Relaxed structures: Pna21 ZnCl2(010) on R-3m LiRhO2(10-14)

1 cell of ZnCl2(010) on 2 of LiRhO2(10-14), with [001] along [20-2-1]; the film is strained by −3.8% and −4.7% in the plane and +6.5% along its normal. The learned potential PET-MAD placed the film on the substrate, for up to three pairs of terminations. DFT then relaxed up to 6 Å on each side of the interface, with the rest of the substrate held and the rest of the film rigid, and the same atoms of each slab alone.

The interface (20 Cl, 18 Li, 36 O, 18 Rh and 10 Zn atoms), relaxed in r2SCAN+rVV10:
102
Lattice="0 5.8283 0 -6.0686 0 0 0 0 51.2" pbc="T T F"
O -4.555 0.586 6.712
O -1.521 0.586 6.712
Rh -3.039 1.934 6.667
Rh -0.005 1.934 6.667
O -4.556 3.357 6.728
O -1.521 3.357 6.728
Li -3.038 4.983 6.712
Li -0.004 4.983 6.712
O -3.035 2.118 8.644
O 0 2.118 8.644
Li -4.563 0.556 8.71
Li -1.529 0.556 8.71
Rh -4.552 3.495 8.768
Rh -1.518 3.495 8.768
O -3.034 4.878 8.831
O 0 4.878 8.831
O -4.55 0.66 10.903
O -1.516 0.66 10.903
Li -3.048 2.197 10.934
Li -0.013 2.197 10.934
O -4.55 3.695 10.855
O -1.516 3.695 10.855
Rh -3.034 5.09 10.869
Rh 0 5.09 10.869
O -3.034 5.278 12.912
O 0 5.278 12.912
Rh -4.551 0.844 12.96
Rh -1.517 0.844 12.96
O -3.034 2.237 13.007
O 0 2.237 13.007
Li -4.551 3.758 12.96
Li -1.517 3.758 12.96
O -4.551 1.03 15.012
O -1.517 1.03 15.012
Rh -3.034 2.424 15.059
Rh 0 2.424 15.059
O -4.551 3.817 15.107
O -1.517 3.817 15.107
Li -3.034 5.338 15.059
Li 0 5.338 15.059
O -3.034 2.61 17.112
O 0 2.61 17.112
Li -4.551 1.089 17.16
Li -1.517 1.089 17.16
Rh -4.551 4.003 17.16
Rh -1.517 4.003 17.16
O -3.034 5.397 17.207
O 0 5.397 17.207
Li -3.04 2.616 19.161
O -4.549 4.187 19.214
O -1.518 4.187 19.21
O -1.518 1.148 19.272
O -4.55 1.151 19.289
Li -6.058 2.658 19.254
Rh -6.067 5.586 19.251
Rh -3.034 5.582 19.258
Rh -1.516 1.353 21.347
O -6.067 5.8 21.286
O -3.027 5.781 21.302
Rh -4.543 1.339 21.383
Li -4.562 4.226 21.381
Li -1.494 4.22 21.398
O -6.054 2.747 21.459
O -3.055 2.725 21.538
O -1.498 1.467 23.346
Li -0.107 5.662 23.305
O -4.533 1.434 23.401
O -1.489 4.2 23.415
Li -2.908 5.668 23.413
Rh -6.055 2.823 23.529
Rh -2.993 2.855 23.526
O -4.557 4.26 23.683
Zn -4.722 4.592 25.656
Cl -5.921 2.671 25.848
Cl -2.845 0.057 25.947
Cl -5.751 5.595 27.561
Cl -2.528 2.888 27.805
Zn -1.824 5.064 27.837
Cl -2.861 5.739 29.744
Zn -3.276 2.148 29.81
Cl -5.462 2.748 29.855
Zn -0.247 2.107 31.848
Cl -2.394 2.805 31.794
Cl -0.132 5.666 31.868
Cl -5.415 2.754 33.818
Zn -5.295 5.021 33.837
Cl -3.143 5.722 33.889
Cl -0.107 5.72 35.802
Cl -2.383 2.758 35.875
Zn -2.261 5.026 35.853
Zn -3.282 2.114 37.846
Cl -3.162 5.672 37.823
Cl -5.43 2.804 37.901
Cl -2.404 2.8 39.815
Zn -0.231 2.146 39.887
Cl -6.041 5.711 39.974
Cl -5.484 2.813 41.893
Zn -5.071 5.074 41.932
Cl -2.931 5.735 41.977
Zn -1.908 4.552 43.63
Cl -6.063 5.664 43.903
Cl -2.827 2.898 44.546

The strained slab of Pna21 ZnCl2(010) alone (20 Cl and 10 Zn atoms), relaxed in r2SCAN+rVV10:
30
Lattice="0 5.8283 0 -6.0686 0 0 0 0 33.6" pbc="T T F"
Cl -5.861 2.899 7.104
Cl -3.024 5.669 7.749
Zn -4.936 4.554 8.02
Zn -2.029 5.073 9.715
Cl -5.958 5.739 9.672
Cl -2.434 2.811 9.753
Cl -2.997 5.712 11.674
Zn -3.254 2.145 11.755
Cl -5.429 2.795 11.832
Cl -2.385 2.803 13.745
Zn -0.239 2.105 13.798
Cl -0.123 5.665 13.819
Cl -5.407 2.752 15.769
Zn -5.286 5.02 15.787
Cl -3.135 5.721 15.84
Cl -2.375 2.756 17.826
Zn -2.252 5.024 17.803
Cl -0.099 5.718 17.753
Zn -3.273 2.112 19.797
Cl -3.154 5.671 19.773
Cl -5.421 2.803 19.851
Zn -0.223 2.144 21.838
Cl -2.396 2.798 21.766
Cl -6.032 5.71 21.925
Cl -5.476 2.812 23.844
Zn -5.062 5.072 23.883
Cl -2.923 5.734 23.928
Zn -1.9 4.551 25.58
Cl -6.054 5.663 25.853
Cl -2.818 2.896 26.496

The interface (20 Cl, 18 Li, 36 O, 18 Rh and 10 Zn atoms), relaxed in r2SCAN+rVV10:
102
Lattice="0 5.8283 0 -6.0686 0 0 0 0 51.2" pbc="T T F"
Rh -3.039 1.934 6.737
Rh -0.005 1.934 6.737
O -4.555 0.586 6.782
O -1.521 0.586 6.782
O -4.556 3.357 6.798
O -1.521 3.357 6.798
Li -3.038 4.983 6.782
Li -0.004 4.983 6.782
O -3.035 2.118 8.714
O 0 2.118 8.714
Li -4.563 0.556 8.78
Li -1.529 0.556 8.78
Rh -4.552 3.495 8.838
Rh -1.518 3.495 8.838
O -3.034 4.878 8.901
O 0 4.878 8.901
O -4.55 3.695 10.925
O -1.516 3.695 10.925
Rh -3.034 5.09 10.939
Rh 0 5.09 10.939
O -4.55 0.66 10.973
O -1.516 0.66 10.973
Li -3.048 2.197 11.005
Li -0.013 2.197 11.005
Rh -4.551 0.844 13.03
Rh -1.517 0.844 13.03
Li -4.551 3.758 13.03
Li -1.517 3.758 13.03
O -3.034 5.278 12.982
O 0 5.278 12.982
O -3.034 2.237 13.077
O 0 2.237 13.077
O -4.551 1.03 15.082
O -1.517 1.03 15.082
Rh -3.034 2.424 15.13
Rh 0 2.424 15.13
Li -3.034 5.338 15.13
Li 0 5.338 15.13
O -4.551 3.817 15.177
O -1.517 3.817 15.177
Li -4.551 1.089 17.23
Li -1.517 1.089 17.23
O -3.034 2.61 17.182
O 0 2.61 17.182
Rh -4.551 4.003 17.23
Rh -1.517 4.003 17.23
O -3.034 5.397 17.277
O 0 5.397 17.277
Li -0.008 2.621 19.236
O -4.552 1.152 19.347
O -1.515 1.151 19.348
Li -3.033 2.657 19.313
O -4.552 4.189 19.282
O -1.515 4.19 19.284
Rh -6.068 5.587 19.327
Rh -3.033 5.589 19.323
Rh -4.55 1.363 21.421
Rh -1.517 1.354 21.445
Li -1.53 4.229 21.418
O -6.066 5.794 21.37
O -3.035 5.808 21.364
O -3.014 2.755 21.545
Li -4.529 4.257 21.477
O -0.026 2.735 21.59
O -4.527 1.489 23.423
O -1.54 1.466 23.448
O -4.566 4.236 23.474
Li -5.976 5.71 23.493
Li -3.086 5.715 23.486
Rh -6.034 2.859 23.58
Rh -3.054 2.886 23.611
O -1.482 4.252 23.801
Zn -1.338 4.217 25.799
Cl -3.274 3.069 25.947
Cl -0.716 0.588 26.052
Cl -0.141 3.536 27.677
Zn -5.896 1.312 28.007
Cl -3.79 0.473 28.108
Cl -0.711 0.597 29.962
Zn -2.875 1.237 30.033
Cl -3.073 3.502 30.024
Cl -3.837 0.6 31.977
Zn -3.956 4.159 32.001
Cl -0.036 3.468 32.055
Cl -0.806 0.606 34.04
Cl -3.068 3.468 33.966
Zn -0.922 4.166 34.02
Zn -5.969 1.251 36.009
Cl -0.021 3.518 35.99
Cl -3.818 0.55 36.062
Cl -0.782 0.552 37.974
Zn -2.935 1.247 38.025
Cl -3.058 3.515 38.047
Cl -3.82 0.586 39.993
Zn -4.024 4.142 39.995
Cl -0.097 3.441 40.136
Cl -3.145 3.473 41.986
Cl -0.697 0.569 42.075
Zn -0.976 4.145 42.136
Zn -5.275 1.366 43.576
Cl -0.096 3.379 44.076
Cl -3.591 0.456 44.445

The strained slab of Pna21 ZnCl2(010) alone (20 Cl and 10 Zn atoms), relaxed in r2SCAN+rVV10:
30
Lattice="0 5.8283 0 -6.0686 0 0 0 0 32" pbc="T T F"
Cl -3.278 3.359 6.572
Cl -0.725 0.478 6.943
Zn -1.602 4.289 7.436
Zn -5.905 1.241 8.88
Cl -0.105 3.494 8.931
Cl -3.742 0.556 9.032
Cl -0.715 0.536 10.878
Zn -2.858 1.235 11.015
Cl -3.06 3.506 11.018
Cl -3.83 0.607 12.961
Cl -0.029 3.475 13.038
Zn -3.949 4.165 12.984
Cl -3.061 3.474 14.949
Cl -0.799 0.613 15.023
Zn -0.914 4.173 15.003
Cl -3.811 0.557 17.045
Zn -5.962 1.258 16.992
Cl -0.014 3.525 16.973
Cl -0.775 0.559 18.957
Zn -2.928 1.254 19.008
Cl -3.05 3.522 19.03
Cl -3.813 0.593 20.976
Zn -4.017 4.149 20.979
Cl -0.09 3.447 21.119
Cl -3.138 3.479 22.968
Cl -0.69 0.576 23.058
Zn -0.969 4.151 23.119
Zn -5.268 1.373 24.559
Cl -0.089 3.386 25.059
Cl -3.584 0.463 25.427
